Relaxed structures from a DFT study of gaseous ZnCl2(py); name: dichloro(pyridine)zinc

They can include metastable forms and fragments. An ion may have rearranged or come apart. Learned potentials proposed many of the starting structures.

The neutral form of ZnCl2(py) (5 C, 2 Cl, 5 H, 1 N and 1 Zn atoms, singlet), relaxed in ωB97X-D3(BJ):
14
pbc="F F F"
Zn 1.781 -2.084 0.418
Cl 0.982 -3.321 1.987
Cl 3.416 -1.834 -0.959
C -0.666 -0.443 0.84
C -1.585 0.585 0.661
C -1.328 1.551 -0.313
C -0.159 1.458 -1.069
C 0.709 0.398 -0.829
N 0.452 -0.526 0.107
H -0.805 -1.232 1.585
H -2.486 0.622 1.276
H -2.033 2.37 -0.48
H 0.081 2.193 -1.839
H 1.641 0.265 -1.384

The cation of ZnCl2(py) (5 C, 2 Cl, 5 H, 1 N and 1 Zn atoms, charge +1, doublet), relaxed in ωB97X-D3(BJ):
14
pbc="F F F"
Zn 1.63 -1.867 0.392
Cl 1.96 -3.644 1.661
Cl 3.544 -2.705 -0.321
C -0.742 -0.347 0.834
C -1.665 0.669 0.643
C -1.419 1.627 -0.343
C -0.254 1.536 -1.108
C 0.626 0.493 -0.864
N 0.382 -0.431 0.09
H -0.892 -1.118 1.593
H -2.564 0.705 1.262
H -2.131 2.439 -0.515
H -0.025 2.264 -1.888
H 1.549 0.38 -1.438

The anion of ZnCl2(py) (5 C, 2 Cl, 5 H, 1 N and 1 Zn atoms, charge -1, doublet), relaxed in ωB97X-D3(BJ):
14
pbc="F F F"
Zn 1.052 -2.207 1.016
Cl 0.227 -2.98 2.914
Cl 2.705 -3.18 -0.079
C -0.757 0.07 0.904
C -1.32 1.212 0.4
C -0.851 1.783 -0.822
C 0.222 1.091 -1.461
C 0.749 -0.049 -0.913
N 0.289 -0.602 0.278
H -1.105 -0.379 1.839
H -2.14 1.678 0.957
H -1.286 2.693 -1.242
H 0.644 1.459 -2.402
H 1.571 -0.589 -1.39

The neutral form of ZnCl(py) (5 C, 1 Cl, 5 H, 1 N and 1 Zn atoms, doublet), relaxed in ωB97X-D3(BJ):
13
pbc="F F F"
Zn 0.838 -3.025 -0.161
Cl 1.886 -3.166 1.785
C 0.492 -0.18 0.887
C 0.113 1.159 0.944
C -0.587 1.705 -0.132
C -0.884 0.893 -1.227
C -0.47 -0.435 -1.2
N 0.202 -0.953 -0.167
H 1.047 -0.67 1.692
H 0.367 1.758 1.821
H -0.897 2.753 -0.118
H -1.428 1.278 -2.092
H -0.677 -1.117 -2.03

The cation of ZnCl(py) (5 C, 1 Cl, 5 H, 1 N and 1 Zn atoms, charge +1, singlet), relaxed in ωB97X-D3(BJ):
13
pbc="F F F"
Zn 1.014 -2.572 0.447
Cl 1.761 -4.453 0.773
C 0.484 0.147 1.075
C -0.005 1.429 0.886
C -0.68 1.726 -0.3
C -0.845 0.725 -1.26
C -0.332 -0.537 -1.007
N 0.322 -0.817 0.142
H 1.018 -0.128 1.988
H 0.144 2.183 1.662
H -1.076 2.73 -0.475
H -1.367 0.916 -2.201
H -0.438 -1.349 -1.731

The anion of ZnCl(py) (5 C, 1 Cl, 5 H, 1 N and 1 Zn atoms, charge -1, singlet), relaxed in ωB97X-D3(BJ):
13
pbc="F F F"
Zn 1.724 4.187 -0.218
Cl 1.615 2.943 1.965
C -0.44 -1.42 1.074
C 0.097 -0.137 0.957
C 0.146 0.447 -0.308
C -0.343 -0.28 -1.394
C -0.859 -1.557 -1.164
N -0.912 -2.128 0.041
H -0.493 -1.909 2.054
H 0.478 0.42 1.819
H 0.564 1.452 -0.423
H -0.326 0.136 -2.405
H -1.251 -2.154 -1.998
